Relaxed surfaces of Ba4Bi6O19 (I23)

Miller indices refer to the conventional cell with roughly a = 10.0 Å. A slab's termination, or an adsorbate's site, needn't be the most stable one. Unless it was free, the lattice is the bulk crystal's, which may come from another functional.

A (211) slab (12 Ba, 18 Bi and 57 O atoms), relaxed in r2SCAN with the first 31 atoms held:
87
Lattice="8.5636 0 0 0 13.9843 0 0 0 28.9192" pbc="T T F"
O 2.037 0.306 12.626
Ba 4.859 0 12.73
O 2.054 4.476 12.909
O 4.892 8.832 12.945
O 2.054 9.508 12.909
Bi 1.921 2.353 13.003
O 7.763 0 13.229
Ba 7.713 4.909 13.159
Ba 7.713 9.075 13.159
O 4.892 4.846 13.476
Bi 3.788 10.488 13.663
Bi 0.934 12.841 13.701
O 5.598 11.497 13.885
O 6.098 2.181 14.062
O 0.389 2.665 14.381
O 0 6.992 14.361
Ba 2.551 6.992 14.361
O 2.744 12.144 14.464
O 3.244 2.146 14.641
O 8.453 11.319 14.735
Bi 7.63 1.143 15.021
Bi 4.776 3.496 15.059
O 3.394 9.479 15.444
O 0.8 0 15.493
Bi 6.643 11.632 15.72
O 6.249 13.678 15.703
O 6.509 4.476 15.814
O 6.509 9.508 15.814
O 3.394 4.811 15.974
O 4.892 7.298 16.663
Ba 7.713 6.992 16.767
O 7.869 7.109 8.541
O 7.481 3.904 8.709
Bi 7.679 9.701 8.837
O 1.453 1.88 8.854
O 7.34 11.724 8.942
O 4.956 6.839 9.239
Ba 4.493 2.157 9.273
Ba 1.852 7.019 9.359
O 2.024 11.803 9.445
Ba 4.785 11.887 9.391
Bi 6.799 5.797 9.633
Bi 0.72 3.492 9.768
O 2.653 4.43 9.818
O 3.301 9.129 10.074
O 5.511 0.16 10.198
O 6.116 9.62 10.248
Ba 8.446 13.712 10.151
O 0.459 9.212 10.422
O 5.542 4.301 10.599
O 0.109 5.311 10.648
Bi 4.892 8.096 10.969
Bi 1.958 10.549 10.998
O 0.37 2.492 11.531
O 6.57 6.918 11.481
O 3.377 6.694 11.642
O 3.633 2.513 11.748
Bi 3.786 4.664 11.679
O 3.709 11.508 11.822
O 0.526 11.798 11.958
O 7.75 1.872 16.978
O 4.893 2.474 16.955
O 4.93 11.46 16.961
Ba 1.998 11.857 17.039
Ba 2.043 2.157 17.134
O 2.048 7.074 17.099
Bi 4.803 9.321 17.076
O 7.757 11.902 17.493
O 0.378 9.338 17.571
Bi 6.57 3.528 17.687
Bi 3.679 5.906 17.81
O 3.089 13.972 18.04
O 8.381 4.4 18.128
O 3.211 9.777 18.323
O 5.487 5.116 18.52
Ba 5.556 13.634 18.491
O 6.211 8.98 18.603
O 2.499 4.415 18.736
Bi 1.753 8.363 18.852
Bi 7.691 10.366 19.001
O 0.333 6.915 19.4
O 3.27 7.088 19.537
O 6.586 2.26 19.638
Bi 0.834 4.97 19.874
O 0.797 9.763 20.149
O 6.739 11.743 20.055
O 7.616 2.473 20.371

A (310) slab (16 Ba, 24 Bi and 76 O atoms), relaxed in r2SCAN with the first 43 atoms held:
116
Lattice="9.8884 0 0 -4.9442 15.635 0 0 0 28.2028" pbc="T T F"
O 7.045 0.057 12.083
O 5.185 4.788 12.155
O -0.241 9.987 12.193
Ba 6.417 10.645 12.207
Bi 4.944 0.03 12.327
O 0 0.248 12.4
Ba -1.473 5.322 12.539
O -2.101 15.54 12.54
Bi 1.617 1.563 12.839
Bi 8.271 1.563 12.839
Bi 0 11.997 12.809
Bi 4.944 6.765 12.868
O 2.843 3.222 13.138
Ba 3.471 13.44 13.138
O 0 2.879 13.277
Bi 4.944 3.097 13.35
Ba 1.473 8.117 13.471
O 4.703 8.775 13.484
O 0.241 13.974 13.522
O 7.045 3.07 13.595
O 1.668 11.38 13.896
O -1.668 11.837 14.049
O 4.944 1.125 14.154
O 0 6.254 14.402
O 3.558 6.254 14.402
O 6.331 6.254 14.402
O 4.944 11.383 14.651
O 8.22 0.671 14.756
O 1.668 1.128 14.908
O -2.843 9.438 15.21
O 4.703 3.733 15.32
Ba 1.473 4.391 15.334
O 5.185 14.169 15.282
Bi 4.944 9.41 15.454
O 0 9.629 15.527
O 2.843 9.286 15.667
Ba -1.473 14.703 15.666
Bi 4.944 5.743 15.936
Bi 0 0.511 15.995
Bi -1.617 10.944 15.966
Bi 1.617 10.944 15.966
Ba -1.473 7.186 16.265
O 2.843 12.603 16.265
O 0.121 4.317 8.24
O -0.334 1.245 8.367
O 5.265 2.311 8.453
O -0.302 7.96 8.485
O -1.779 13.381 8.583
O 1.519 13.613 8.648
O 2.175 6.243 8.915
O 9.267 0.101 8.98
Ba 6.66 0.617 9.034
O 0.296 10.973 9.061
Ba 3.049 11.6 9.279
Bi 0.108 6.132 9.371
O 4.902 6.331 9.375
Bi 6.673 7.599 9.596
O 4.849 9.069 9.617
Bi -0.152 12.982 9.633
Bi 0.046 2.938 9.828
Ba 3.952 3.824 9.787
O 7.949 5.858 9.759
Bi 3.349 7.675 9.787
O 2.072 9.253 10.129
Bi -0.106 9.293 10.172
O -2.185 9.417 10.153
Ba -3.234 14.606 10.214
O -0.288 15.04 10.416
O 4.249 13.484 10.59
O 1.677 1.918 10.677
O 8.213 2.45 10.886
O 0.516 4.655 10.887
O 0.142 7.396 11.123
O 4.935 12.376 11.167
O -1.446 12.493 11.345
O 1.331 12.505 11.286
O 4.958 2.019 11.567
O 3.239 7.027 11.734
O 6.493 7.46 11.719
O 0.004 12.257 16.402
Bi 4.924 12.478 16.469
Ba 6.419 1.787 16.562
O -0.313 2.62 16.553
O 5.137 7.699 16.668
O -2.848 12.459 16.754
O 6.56 5.145 17.139
O 3.18 5.614 17.151
O 4.904 10.473 17.271
O 8.489 0.167 17.543
O 4.872 0.013 17.583
O 1.305 0.095 17.576
O -1.629 10.091 17.918
O 1.684 10.531 18.062
Ba 3.106 8.274 18.294
O 2.018 3.147 18.354
O -0.113 5.059 18.357
O 4.72 13.145 18.39
Bi -0.178 3.019 18.538
O 0.436 7.748 18.472
Ba 1.505 13.736 18.457
O 7.626 3.034 18.886
Bi 3.213 4.699 19.017
Ba 3.249 0.855 19.245
O 4.809 3.337 19.181
Bi 6.463 4.766 19.183
Bi 4.8 15.159 19.23
Bi -0.02 10.246 19.271
O 4.781 6.047 19.441
Ba -2.949 12.187 19.485
O -0.409 12.236 19.606
O 0.237 1.593 19.896
Bi -0.001 6.452 19.981
O -3.345 14.607 20.134
O 7.719 5.966 20.192
O 3.172 14.739 20.249
O 2.042 5.728 20.295

A (310) slab (16 Ba, 24 Bi and 76 O atoms), relaxed in r2SCAN with the first 43 atoms held:
116
Lattice="9.8884 0 0 -4.9442 15.635 0 0 0 28.2028" pbc="T T F"
O 7.045 0.057 12.083
O 5.185 4.788 12.155
O -0.241 9.987 12.193
Ba 6.417 10.645 12.207
Bi 4.944 0.03 12.327
O 0 0.248 12.4
Ba -1.473 5.322 12.539
O -2.101 15.54 12.54
Bi 1.617 1.563 12.839
Bi 8.271 1.563 12.839
Bi 0 11.997 12.809
Bi 4.944 6.765 12.868
O 2.843 3.222 13.138
Ba 3.471 13.44 13.138
O 0 2.879 13.277
Bi 4.944 3.097 13.35
Ba 1.473 8.117 13.471
O 4.703 8.775 13.484
O 0.241 13.974 13.522
O 7.045 3.07 13.595
O 1.668 11.38 13.896
O -1.668 11.837 14.049
O 4.944 1.125 14.154
O 0 6.254 14.402
O 3.558 6.254 14.402
O 6.331 6.254 14.402
O 4.944 11.383 14.651
O 8.22 0.671 14.756
O 1.668 1.128 14.908
O -2.843 9.438 15.21
O 4.703 3.733 15.32
Ba 1.473 4.391 15.334
O 5.185 14.169 15.282
Bi 4.944 9.41 15.454
O 0 9.629 15.527
O 2.843 9.286 15.667
Ba -1.473 14.703 15.666
Bi 4.944 5.743 15.936
Bi 0 0.511 15.995
Bi -1.617 10.944 15.966
Bi 1.617 10.944 15.966
Ba -1.473 7.186 16.265
O 2.843 12.603 16.265
O 0.119 4.341 8.237
O -0.348 1.341 8.308
O 5.297 2.309 8.455
O -0.303 7.968 8.484
O -1.793 13.376 8.589
O 1.507 13.589 8.632
O 9.403 0.137 8.863
O 2.175 6.252 8.912
Ba 6.736 0.579 9.066
O 0.288 10.972 9.063
Ba 3.031 11.591 9.271
Bi 0.106 6.143 9.369
O 4.902 6.332 9.38
Bi 6.67 7.603 9.596
O 4.846 9.073 9.614
Bi -0.157 12.984 9.632
Bi 0.054 2.954 9.824
Ba 3.976 3.82 9.771
O 7.947 5.867 9.764
Bi 3.348 7.677 9.79
O 2.07 9.255 10.128
Bi -0.11 9.296 10.173
O -2.191 9.419 10.155
Ba -3.252 14.614 10.202
O -0.277 15.04 10.413
O 4.25 13.482 10.592
O 1.675 1.917 10.671
O 8.226 2.434 10.88
O 0.516 4.667 10.889
O 0.141 7.4 11.122
O 4.943 12.383 11.161
O -1.444 12.491 11.344
O 1.334 12.505 11.286
O 4.961 2.019 11.566
O 3.238 7.03 11.735
O 6.49 7.467 11.719
O 0.003 12.257 16.399
O -0.326 2.617 16.546
Bi 4.924 12.479 16.471
Ba 6.421 1.794 16.572
O 5.143 7.7 16.665
O -2.848 12.458 16.754
O 6.553 5.147 17.139
O 3.179 5.623 17.146
O 4.904 10.472 17.271
O 8.489 0.163 17.541
O 4.873 0.014 17.581
O 1.307 0.088 17.57
O -1.626 10.086 17.916
O 1.687 10.537 18.061
O 2.013 3.148 18.304
O -0.114 5.069 18.343
Ba 3.126 8.284 18.3
O 4.722 13.146 18.392
Bi -0.175 3.028 18.528
O 0.476 7.751 18.482
Ba 1.506 13.738 18.458
O 7.634 3.048 18.895
Bi 3.202 4.691 19.008
Ba 3.245 0.864 19.237
O 4.801 3.337 19.165
Bi 6.458 4.782 19.189
Bi 4.802 15.164 19.229
Bi -0.017 10.244 19.269
O 4.756 6.051 19.446
Ba -2.943 12.193 19.488
O -0.406 12.235 19.605
O 0.25 1.599 19.882
Bi 0.005 6.451 19.978
O 7.717 6.033 20.144
O -3.343 14.612 20.132
O 3.174 14.744 20.249
O 2.011 5.648 20.322

A (211) slab (12 Ba, 18 Bi and 57 O atoms), relaxed in r2SCAN with the first 34 atoms held:
87
Lattice="8.5636 0 0 0 13.9843 0 0 0 27.7507" pbc="T T F"
Bi 3.788 4.639 11.683
O 3.394 6.686 11.666
O 3.655 2.516 11.777
O 3.655 11.469 11.777
O 0.539 11.804 11.937
O 2.037 0.306 12.626
Ba 4.859 0 12.73
O 2.054 4.476 12.909
O 4.892 8.832 12.945
O 2.054 9.508 12.909
Bi 1.921 2.353 13.003
O 7.763 0 13.229
Ba 7.713 4.909 13.159
Ba 7.713 9.075 13.159
O 4.892 4.846 13.476
Bi 3.788 10.488 13.663
Bi 0.934 12.841 13.701
O 5.598 11.497 13.885
O 6.098 2.181 14.062
O 0.389 2.665 14.381
O 0 6.992 14.361
Ba 2.551 6.992 14.361
O 2.744 12.144 14.464
O 3.244 2.146 14.641
O 8.453 11.319 14.735
Bi 7.63 1.143 15.021
Bi 4.776 3.496 15.059
O 3.394 9.479 15.444
O 0.8 0 15.493
Bi 6.643 11.632 15.72
O 6.249 13.678 15.703
O 6.509 4.476 15.814
O 6.509 9.508 15.814
O 3.394 4.811 15.974
O 6.854 4.116 8.112
O 7.788 7.206 8.539
O 7.424 2.991 8.733
Bi 7.668 9.692 8.834
O 1.728 1.713 8.903
O 7.274 11.716 8.9
O 4.827 6.881 9.217
Ba 4.693 2.168 9.261
Ba 1.8 6.984 9.371
O 1.947 11.722 9.398
Ba 4.73 11.897 9.36
Bi 6.652 5.853 9.539
Bi 0.862 3.309 9.721
O 2.678 4.422 9.829
O 3.24 9.092 10.07
Ba 8.417 13.652 10.112
O 5.565 0.11 10.233
O 6.058 9.627 10.198
O 8.557 5.117 10.325
O 0.398 9.184 10.464
O 5.56 4.321 10.646
Bi 4.853 8.117 10.968
Bi 1.924 10.514 10.988
O 6.563 6.93 11.411
O 0.408 2.458 11.517
O 4.851 7.262 16.713
Ba 7.659 7.025 16.844
O 4.899 11.474 16.929
O 7.713 1.856 16.972
O 4.888 2.462 16.96
Ba 1.937 11.808 17.036
Ba 1.952 2.205 17.093
O 2.04 7.046 17.143
Bi 4.794 9.319 17.076
O 7.651 11.899 17.579
Bi 6.577 3.534 17.694
O 0.378 9.315 17.693
Bi 3.673 5.872 17.832
O 2.932 0.023 17.947
O 8.411 4.348 18.12
Ba 5.292 13.947 18.152
O 3.214 9.751 18.321
O 5.503 5.103 18.532
O 6.173 8.986 18.604
O 2.515 4.363 18.749
Bi 1.802 8.301 18.916
Bi 7.737 10.299 19.108
O 0.344 6.839 19.418
O 6.542 2.225 19.605
O 3.312 7.011 19.577
Bi 0.841 4.908 19.887
O 7.6 2.373 20.33
O 0.976 9.596 20.28

A (312) slab (16 Ba, 24 Bi and 76 O atoms), relaxed in r2SCAN with the first 45 atoms held:
116
Lattice="8.5636 0 0 2.8545 21.3614 0 0 0 26.0256" pbc="T T F"
Bi 7.63 10.446 11.037
O 2.037 12.983 11.03
O 5.598 19.578 11.043
O 7.746 8.365 11.053
Ba 2.004 8.084 11.213
O 3.655 0.977 11.284
O 0.539 0.716 11.548
O 5.709 15.258 11.494
Ba 8.26 15.258 11.494
O 4.909 8.178 11.704
Bi 3.788 20.071 11.951
O 3.244 10.477 12.109
O 9.103 17.905 12.086
O 7.763 3.722 12.235
O 6.098 11.013 12.331
O 2.037 3.065 12.398
Bi 6.643 7.144 12.383
O 3.655 18.003 12.445
Ba 4.859 3.344 12.562
O 8.953 10.552 12.684
Bi 0.934 4.827 12.79
O 2.744 5.86 12.817
Bi 1.921 11.957 12.84
Bi 4.776 9.64 13.247
O 10.618 20.142 13.186
O 8.453 6.604 13.264
Ba 7.713 20.614 13.349
O 3.655 13.062 13.395
O 9.103 13.421 13.489
O 5.598 5.845 13.685
O 10.601 15.994 13.696
Bi 10.485 18.075 13.679
O 4.892 20.612 13.672
O 6.509 8.606 13.927
Ba 4.859 15.713 13.856
O 5.709 1.526 14.136
Ba 8.26 1.526 14.136
O 3.394 8.345 14.191
O 7.763 15.807 14.346
Bi 3.788 6.338 14.594
O 9.103 4.172 14.729
O 6.098 18.106 14.752
O 2.054 11.351 14.877
Bi 9.497 14.774 15.026
O 8.953 18.642 14.974
O 4.376 4.334 7.268
O 2.133 12.808 7.811
Bi 2.068 15.229 7.987
Ba 1.855 5.306 8.234
O 9.601 19.433 8.201
O 4.941 0.863 8.26
O 7.58 5.268 8.41
Bi 4.706 2.857 8.511
O 6.805 18.85 8.626
Ba 5.438 7.276 8.887
O 5.356 10.877 8.941
Ba 7.669 0.346 8.952
O 3.778 14.911 8.998
O 2.108 0.566 9.05
O 3.074 7.125 9.097
O 8.938 14.45 9.067
O 6.209 9.952 9.303
Bi 9.473 12.477 9.336
O 0.436 2.844 9.474
O 7.301 17.948 9.531
O 9.331 10.423 9.727
O 10.367 16.726 9.662
Bi 6.674 20.836 9.73
O 3.223 3.43 9.772
O 6.176 2.853 9.928
Ba 4.647 17.095 10.044
Bi 9.483 18.551 9.999
Bi 7.663 4.365 10.183
O 2.804 19.552 10.217
O 7.631 12.466 10.412
Ba 4.787 13.117 10.579
O 8.515 20.452 10.65
Bi 1.924 1.982 10.651
O 0.824 5.465 10.774
O 6.196 5.732 10.911
O 3.627 4.261 15.05
O 4.884 10.69 15.035
Ba 7.689 10.958 15.104
O 3.259 18.216 15.305
Bi 3.79 12.482 15.408
Bi 4.801 19.655 15.535
O 5.64 13.384 15.609
O 2.053 6.419 15.795
Ba 7.726 6.571 15.936
O 2.766 14.225 15.886
Bi 7.594 17.242 15.891
O 6.541 20.771 16.045
O 3.291 21.018 16.165
O 8.372 13.478 16.292
Bi 1.938 4.304 16.391
O 4.72 7.03 16.391
O 8.657 9.019 16.385
O 2.042 2.205 16.499
Ba 2.457 9.064 16.538
O 9.352 16.278 16.526
O 7.611 2.03 16.632
Ba 5.095 2.229 16.557
O 6.228 15.96 16.785
O 6.21 4.695 17.258
Bi 6.651 14.025 17.328
Ba 10.414 18.962 17.399
O 3.762 11.604 17.519
Bi 0.56 1.22 17.62
O 8.994 4.791 17.601
O 7.838 18.366 17.637
O 4.898 19.15 17.563
O 3.399 4.368 17.914
Bi 6.893 20.172 18.033
O 8.753 21.113 17.968
O 4.921 11.751 18.11
Bi 4.839 5.831 18.15

A (310) slab (16 Ba, 24 Bi and 76 O atoms), relaxed in r2SCAN with the first 45 atoms held:
116
Lattice="9.8884 0 0 -4.9442 15.635 0 0 0 28.308" pbc="T T F"
O 4.703 6.86 11.945
Ba 1.473 7.518 11.959
Bi 4.944 12.537 12.079
O 0 12.756 12.152
Ba 3.471 2.195 12.291
O 2.843 12.413 12.292
Bi 0 3.638 12.62
Bi 4.944 8.87 12.561
Bi -1.617 14.071 12.59
Bi 1.617 14.071 12.59
O 7.787 0.095 12.889
Ba -1.473 10.313 12.89
O 0 15.387 13.029
Bi 4.944 15.605 13.102
Ba 6.417 4.99 13.222
O -0.241 5.648 13.236
O 5.185 10.847 13.274
O -2.843 15.578 13.346
O 6.612 8.253 13.648
O 3.276 8.71 13.8
O 4.944 13.633 13.906
O 1.386 3.127 14.154
O 4.944 3.127 14.154
O 8.502 3.127 14.154
O 0 8.256 14.402
O -1.668 13.179 14.508
O 1.668 13.636 14.66
O 2.101 6.311 14.962
O 0.241 11.042 15.034
O 9.648 0.606 15.072
Ba 6.417 1.264 15.086
Bi 0 6.284 15.206
O 4.944 6.502 15.279
O 7.787 6.159 15.419
Ba 3.471 11.576 15.418
Bi 0 2.616 15.688
Bi 3.327 7.817 15.717
Bi 6.561 7.817 15.717
Bi 0 13.019 15.747
Ba 3.471 4.059 16.017
O -2.101 9.476 16.016
O 4.944 9.133 16.156
Bi 0 9.351 16.229
Ba -3.471 14.371 16.349
O -0.241 15.029 16.363
O 4.96 1.065 8.001
O 4.62 4.769 8.241
O 3.262 10.315 8.333
O -3.266 10.457 8.484
O -0.398 13.547 8.59
O 7.048 3.077 8.695
O 5.256 7.811 8.847
Ba -2.902 12.907 9.018
Bi 4.97 2.918 9.119
O -0.133 3.171 9.078
Bi 1.684 4.438 9.301
Ba -1.751 8.415 9.305
O -0.149 5.936 9.358
Bi 4.879 9.842 9.383
O 2.939 2.66 9.502
Bi 8.249 4.538 9.522
Bi -0.018 15.262 9.528
Bi 4.799 6.121 9.935
O 2.73 6.256 9.88
O 6.984 6.079 9.982
Ba 8.286 1.025 10.128
Ba 1.629 11.298 10.074
O 4.75 11.932 10.147
O 1.705 14.466 10.466
O 5.503 1.41 10.573
O -1.728 15.046 10.693
O 5.024 4.2 10.873
O -0.051 9.418 10.925
O 3.543 9.391 11.067
O 6.31 9.397 11.057
O 4.926 14.541 11.29
O 8.168 3.745 11.434
O 1.514 4.304 11.421
O -2.815 12.573 11.782
O 0.219 1.666 11.924
O 0.243 4.562 16.419
O 2.125 9.318 16.514
O 1.615 1.914 16.784
O 8.229 2.351 16.895
O 0.027 7.359 16.998
O -1.412 12.534 17.234
O 1.359 12.51 17.259
O 4.903 12.501 17.37
O 5.072 2.013 17.474
O 3.234 6.785 17.587
O 5.385 4.754 17.748
O 6.647 7.385 17.841
O -0.259 9.968 18.148
Ba 6.549 10.534 18.244
Bi 4.908 0.12 18.405
O 7.114 0.127 18.472
O 2.773 0.056 18.624
Ba -1.096 5.596 18.701
Bi 8.319 1.728 18.83
Bi 1.691 1.78 18.829
Bi 4.937 6.583 18.77
O 0.024 0.361 18.921
Bi -0.099 12.005 18.918
O 2.935 3.386 19.027
Ba 3.199 13.337 19.045
O 0.067 3.017 19.296
Bi 5.086 3.308 19.255
Ba 1.846 8.718 19.454
O 0.3 14.065 19.472
O 7.21 3.231 19.634
O 4.534 8.249 19.759
O 1.614 11.421 19.851
O -1.761 11.646 19.939
O 4.896 1.448 20.12
O 0.289 6.969 20.099
O 4.994 5.111 20.334

A (201) slab (20 Ba, 30 Bi and 95 O atoms), relaxed in r2SCAN with the first 51 atoms held:
145
Lattice="9.8884 0 0 0 22.1112 0 0 0 26.6582" pbc="T T F"
Ba 1.473 18.348 11.476
Bi 3.327 0 11.711
Bi 6.561 0 11.711
O 1.386 11.056 11.711
O 4.944 11.056 11.711
O 8.502 11.056 11.711
Ba 1.473 3.764 11.946
O 4.703 18.241 12.125
O 0 1.24 12.331
O 2.843 16.008 12.322
O 6.612 1.987 12.435
Ba 3.471 9.079 12.369
Bi 0 12.502 12.434
Bi 4.944 16.201 12.476
O 7.045 16.439 12.538
O 0 16.098 12.682
O 5.185 6.854 12.789
O 0.241 8.624 12.844
O 8.22 13.706 12.767
O 3.276 1.771 12.866
O 4.944 21.491 12.951
O 2.101 21.15 13.095
Bi 4.944 2.976 13.199
O 1.668 13.491 13.198
Bi 0 21.388 13.157
Ba 8.415 6.398 13.263
O 4.944 14.238 13.302
O 7.787 21.581 13.31
O 9.648 19.348 13.508
Ba 6.417 11.714 13.687
O 0 4.422 13.922
O 3.558 4.422 13.922
O 6.331 4.422 13.922
Bi 1.617 15.478 13.922
Bi 8.271 15.478 13.922
Ba 6.417 19.241 14.157
O 9.648 11.608 14.336
O 7.787 9.375 14.533
O 4.944 16.718 14.542
Ba 8.415 2.446 14.581
Bi 4.944 5.868 14.645
O 1.668 17.465 14.646
Bi 0 9.568 14.687
O 2.101 9.806 14.749
O 4.944 9.464 14.893
O 0.241 0.22 15
O 3.276 7.073 14.978
O 5.185 1.991 15.055
O 8.22 17.249 15.077
O 0 14.858 15.162
O 7.045 14.516 15.306
O 2.759 13.187 7.666
Bi 4.982 7.086 7.887
O 9.627 14.446 7.939
Bi 0.206 4.002 8.001
O 2.865 7.12 8.011
O 0.12 6.436 8.134
O 7.144 7.573 8.175
O 2.054 12.156 8.287
Ba 3.061 21.535 8.266
O 0.367 21.788 8.434
O 8.157 4.627 8.515
O 3.531 13.833 8.547
O 5.186 20.15 8.457
Bi 9.801 12.657 8.733
Bi 4.832 16.218 8.761
O 5.073 5.265 8.917
O 7.474 12.531 8.946
Ba 8.332 19.771 9.005
O 9.49 10.621 9.091
O 6.826 13.652 9.198
O 1.764 4.498 9.27
Bi 8.308 6.535 9.439
O 6.339 17.569 9.434
O 3.556 17.699 9.474
O 9.558 2.63 9.641
Bi 1.697 6.596 9.556
Ba 6.644 3.006 9.721
O 9.607 17.923 9.791
O 4.962 7.843 9.938
Ba 6.493 10.162 9.883
O 7.77 0.506 10.105
Ba 8.519 15.812 10.146
Bi 0.026 0.671 10.168
O 1.635 8.606 10.232
Bi 5.005 19.108 10.171
O 2.15 0.94 10.293
O 4.942 0.635 10.481
O 8.284 8.383 10.607
O 0.297 13.479 10.604
O 4.998 15.264 10.604
O 3.258 20.335 10.582
O 9.878 6.091 10.814
O 7.058 5.652 10.928
Bi 4.964 5.955 10.921
Bi 0.013 9.615 10.956
O 6.631 20.084 11.117
O 9.885 20.863 11.121
O 2.911 6.207 11.234
Ba 3.453 13.027 11.17
O 4.723 3.888 11.341
Ba 3.367 21.806 15.337
O 6.619 6.845 15.449
O 9.873 7.532 15.413
Bi 4.952 14.803 15.432
O 2.824 14.962 15.54
Bi 0.007 18.451 15.522
O 4.719 12.756 15.705
Ba 1.498 5.111 15.888
Bi 6.539 8.948 16.149
Bi 3.346 8.836 16.216
Ba 1.733 12.494 16.201
O 4.881 19.858 16.199
O 1.317 19.983 16.229
O 8.423 19.972 16.275
O 4.8 4.89 16.569
Ba 3.379 17.724 16.639
O 8.065 0.793 16.769
O 0.102 9.958 16.787
Bi 4.989 2.834 16.915
O 6.554 10.886 16.867
Bi 9.808 21.467 16.865
O 5.285 15.842 17.14
O 2.905 3.065 17.238
O 1.776 0.291 17.344
O 5.008 8.111 17.338
O 3.377 10.605 17.271
O 0.169 17.447 17.251
Bi 9.875 7.973 17.425
Ba 8.048 15.727 17.432
O 2.061 7.772 17.512
O 6.892 3.333 17.609
O 7.81 8.31 17.699
Bi 4.94 12.015 17.665
Ba 6.333 20.953 17.715
O 4.892 1.059 17.871
O 0.126 2.693 17.999
Ba 6.771 5.977 18.045
O 9.529 6.114 18.055
O 3.389 13.128 18.258
O 7.868 13.21 18.544
Bi 8.242 1.762 18.597
Bi 1.949 1.853 18.632
O 6.581 13.394 18.689
O 9.263 21.791 18.828

A (201) slab (20 Ba, 30 Bi and 95 O atoms), relaxed in r2SCAN with the first 51 atoms held:
145
Lattice="9.8884 0 0 0 22.1112 0 0 0 26.6582" pbc="T T F"
Ba 1.473 18.348 11.476
Bi 3.327 0 11.711
Bi 6.561 0 11.711
O 1.386 11.056 11.711
O 4.944 11.056 11.711
O 8.502 11.056 11.711
Ba 1.473 3.764 11.946
O 4.703 18.241 12.125
O 0 1.24 12.331
O 2.843 16.008 12.322
O 6.612 1.987 12.435
Ba 3.471 9.079 12.369
Bi 0 12.502 12.434
Bi 4.944 16.201 12.476
O 7.045 16.439 12.538
O 0 16.098 12.682
O 5.185 6.854 12.789
O 0.241 8.624 12.844
O 8.22 13.706 12.767
O 3.276 1.771 12.866
O 4.944 21.491 12.951
O 2.101 21.15 13.095
Bi 4.944 2.976 13.199
O 1.668 13.491 13.198
Bi 0 21.388 13.157
Ba 8.415 6.398 13.263
O 4.944 14.238 13.302
O 7.787 21.581 13.31
O 9.648 19.348 13.508
Ba 6.417 11.714 13.687
O 0 4.422 13.922
O 3.558 4.422 13.922
O 6.331 4.422 13.922
Bi 1.617 15.478 13.922
Bi 8.271 15.478 13.922
Ba 6.417 19.241 14.157
O 9.648 11.608 14.336
O 7.787 9.375 14.533
O 4.944 16.718 14.542
Ba 8.415 2.446 14.581
Bi 4.944 5.868 14.645
O 1.668 17.465 14.646
Bi 0 9.568 14.687
O 2.101 9.806 14.749
O 4.944 9.464 14.893
O 0.241 0.22 15
O 3.276 7.073 14.978
O 5.185 1.991 15.055
O 8.22 17.249 15.077
O 0 14.858 15.162
O 7.045 14.516 15.306
Bi 4.985 7.086 7.886
O 2.67 13.653 7.871
O 9.489 14.442 7.939
Bi 0.209 3.998 8.002
O 2.867 7.123 8.011
O 0.124 6.436 8.133
O 7.147 7.569 8.171
Ba 3.06 21.532 8.267
O 2.158 12.458 8.352
O 0.361 21.788 8.433
O 8.16 4.626 8.513
O 5.178 20.147 8.452
Bi 9.824 12.673 8.729
O 7.466 12.426 8.753
Bi 4.788 16.189 8.765
O 5.075 5.265 8.917
O 2.816 14.547 8.888
Ba 8.321 19.775 9.003
O 9.577 10.624 9.083
O 1.767 4.498 9.27
O 6.798 13.44 9.269
Bi 8.312 6.534 9.435
O 6.323 17.566 9.438
O 3.545 17.683 9.482
O 9.56 2.631 9.644
Bi 1.7 6.595 9.556
Ba 6.645 3.005 9.721
O 9.597 17.932 9.797
O 4.965 7.844 9.937
Ba 6.492 10.16 9.895
O 7.77 0.507 10.104
Ba 8.481 15.801 10.149
Bi 0.026 0.67 10.169
O 1.645 8.601 10.242
Bi 5.007 19.095 10.163
O 2.149 0.939 10.293
O 4.942 0.64 10.483
O 8.291 8.389 10.594
O 0.248 13.487 10.61
O 5.044 15.254 10.615
O 3.261 20.332 10.583
O 9.88 6.092 10.813
O 7.061 5.655 10.927
Bi 4.967 5.956 10.921
Bi 0.02 9.614 10.955
O 6.628 20.088 11.113
O 9.884 20.862 11.122
O 2.914 6.205 11.233
Ba 3.442 13.059 11.168
O 4.726 3.889 11.341
Ba 3.368 21.807 15.337
O 6.619 6.845 15.449
O 9.873 7.533 15.414
Bi 4.952 14.804 15.431
O 2.823 14.959 15.539
Bi 0.007 18.453 15.521
O 4.717 12.755 15.705
Ba 1.496 5.11 15.89
Bi 6.539 8.946 16.149
Bi 3.344 8.834 16.215
Ba 1.731 12.492 16.198
O 4.882 19.858 16.2
O 1.318 19.984 16.228
O 8.423 19.972 16.275
O 4.801 4.89 16.569
Ba 3.38 17.728 16.637
O 8.064 0.795 16.769
O 0.101 9.96 16.786
Bi 4.988 2.833 16.916
O 6.551 10.886 16.877
Bi 9.808 21.468 16.865
O 5.285 15.841 17.14
O 2.904 3.065 17.239
O 0.17 17.448 17.25
O 1.776 0.291 17.345
O 5.007 8.112 17.338
O 3.374 10.604 17.269
Bi 9.874 7.973 17.427
Ba 8.05 15.737 17.429
O 2.061 7.773 17.514
O 6.889 3.333 17.616
O 7.809 8.312 17.699
Bi 4.936 12.01 17.661
Ba 6.334 20.954 17.716
O 4.888 1.056 17.868
O 0.126 2.693 17.998
Ba 6.772 5.975 18.045
O 9.527 6.11 18.05
O 3.395 13.125 18.266
O 7.853 13.215 18.542
Bi 8.243 1.763 18.598
Bi 1.949 1.852 18.633
O 6.568 13.405 18.681
O 9.26 21.791 18.827
